Relaxed structures: NiAl(110) on Al-ended Ti2AlN(0001) (211 MAX structure)

The metal film is strained to fit the substrate, and the learned potential PET-MAD placed it. DFT then relaxed the substrate's upper half and the film's two nearest planes, with the rest of the film rigid.

The substrate's slab alone (20 Al, 20 N and 40 Ti atoms), relaxed in r2SCAN+rVV10:
80
Lattice="4.4564 2.5729 0 -7.4273 12.8645 0 0 0 30.4472" pbc="T T F"
Ti -0.002 1.717 5.5
Ti 2.969 1.717 5.5
Ti -1.487 4.29 5.5
Ti 1.484 4.29 5.5
Ti -2.973 6.863 5.5
Ti -0.002 6.863 5.5
Ti -4.458 9.436 5.5
Ti -1.487 9.436 5.5
Ti -5.944 12.009 5.5
Ti -2.973 12.009 5.5
N 1.483 2.575 6.629
N 4.454 2.575 6.629
N -0.002 5.148 6.629
N 2.969 5.148 6.629
N -1.488 7.721 6.629
N 1.483 7.721 6.629
N -2.973 10.293 6.629
N -0.002 10.293 6.629
N -4.459 12.866 6.629
N -1.488 12.866 6.629
Ti 1.484 0.859 7.791
Ti -0.002 3.432 7.791
Ti 2.969 3.432 7.791
Ti -1.487 6.005 7.791
Ti 1.484 6.005 7.791
Ti -2.973 8.578 7.791
Ti -0.002 8.578 7.791
Ti -4.458 11.151 7.791
Ti -1.487 11.151 7.791
Ti -2.973 13.723 7.791
Al 0 1.715 10.035
Al 2.971 1.715 10.035
Al -1.485 4.288 10.035
Al 1.485 4.288 10.035
Al -2.971 6.861 10.035
Al 0 6.861 10.035
Al -4.456 9.434 10.035
Al -1.485 9.434 10.035
Al -5.942 12.007 10.035
Al -2.971 12.007 10.035
Ti 1.486 0.858 12.27
Ti 0 3.43 12.27
Ti 2.971 3.43 12.27
Ti -1.485 6.003 12.27
Ti 1.486 6.003 12.27
Ti -2.971 8.576 12.27
Ti 0 8.576 12.27
Ti -4.456 11.149 12.27
Ti -1.485 11.149 12.27
Ti -2.971 13.722 12.27
N 0 0 13.432
N -1.485 2.573 13.432
N 1.486 2.573 13.432
N -2.971 5.146 13.432
N 0 5.146 13.432
N -4.456 7.719 13.432
N -1.485 7.719 13.432
N -5.942 10.292 13.432
N -2.971 10.292 13.432
N -4.456 12.865 13.432
Ti 0 1.715 14.613
Ti 2.971 1.715 14.613
Ti -1.485 4.288 14.613
Ti 1.486 4.288 14.613
Ti -2.971 6.861 14.613
Ti 0 6.861 14.613
Ti -4.456 9.434 14.613
Ti -1.485 9.434 14.613
Ti -5.942 12.007 14.613
Ti -2.971 12.007 14.613
Al 1.486 0.858 16.838
Al 0 3.431 16.838
Al 2.971 3.431 16.838
Al -1.485 6.003 16.838
Al 1.486 6.003 16.838
Al -2.971 8.576 16.838
Al 0 8.576 16.838
Al -4.456 11.149 16.838
Al -1.485 11.149 16.838
Al -2.971 13.722 16.838

The strained film alone (24 Al and 24 Ni atoms), relaxed in r2SCAN+rVV10:
48
Lattice="4.4564 2.5729 0 -7.4273 12.8645 0 0 0 30.4472" pbc="T T F"
Al 3.777 3.543 19.247
Al 1.053 4.83 19.247
Al -1.67 6.116 19.247
Al 0.063 9.976 19.247
Al -2.66 11.262 19.247
Al -5.384 12.548 19.247
Ni 1.549 2.257 19.389
Ni -1.175 3.543 19.389
Ni 0.558 7.403 19.389
Ni -2.165 8.689 19.389
Ni -4.888 9.975 19.389
Ni -3.155 13.835 19.389
Al 0.187 2.899 21.226
Al 1.92 6.759 21.226
Al -0.804 8.045 21.226
Al -3.527 9.332 21.226
Al -1.794 13.191 21.226
Al -4.517 14.477 21.226
Ni 2.415 4.186 21.253
Ni -0.308 5.472 21.253
Ni -3.032 6.759 21.253
Ni -1.299 10.618 21.253
Ni -4.022 11.904 21.253
Ni -6.745 13.191 21.253
Ni 1.549 2.257 23.168
Ni -1.175 3.543 23.168
Al 3.777 3.543 23.168
Al 1.054 4.829 23.168
Al -1.67 6.116 23.168
Ni 0.559 7.402 23.168
Ni -2.165 8.689 23.168
Ni -4.888 9.975 23.168
Al 0.063 9.975 23.168
Al -2.66 11.262 23.168
Al -5.383 12.548 23.168
Ni -3.155 13.835 23.168
Al 0.187 2.9 25.189
Ni 2.415 4.186 25.189
Ni -0.308 5.473 25.189
Ni -3.031 6.759 25.189
Al 1.92 6.759 25.189
Al -0.803 8.046 25.189
Al -3.526 9.332 25.189
Ni -1.298 10.618 25.189
Ni -4.022 11.905 25.189
Ni -6.745 13.191 25.189
Al -1.793 13.191 25.189
Al -4.517 14.478 25.189
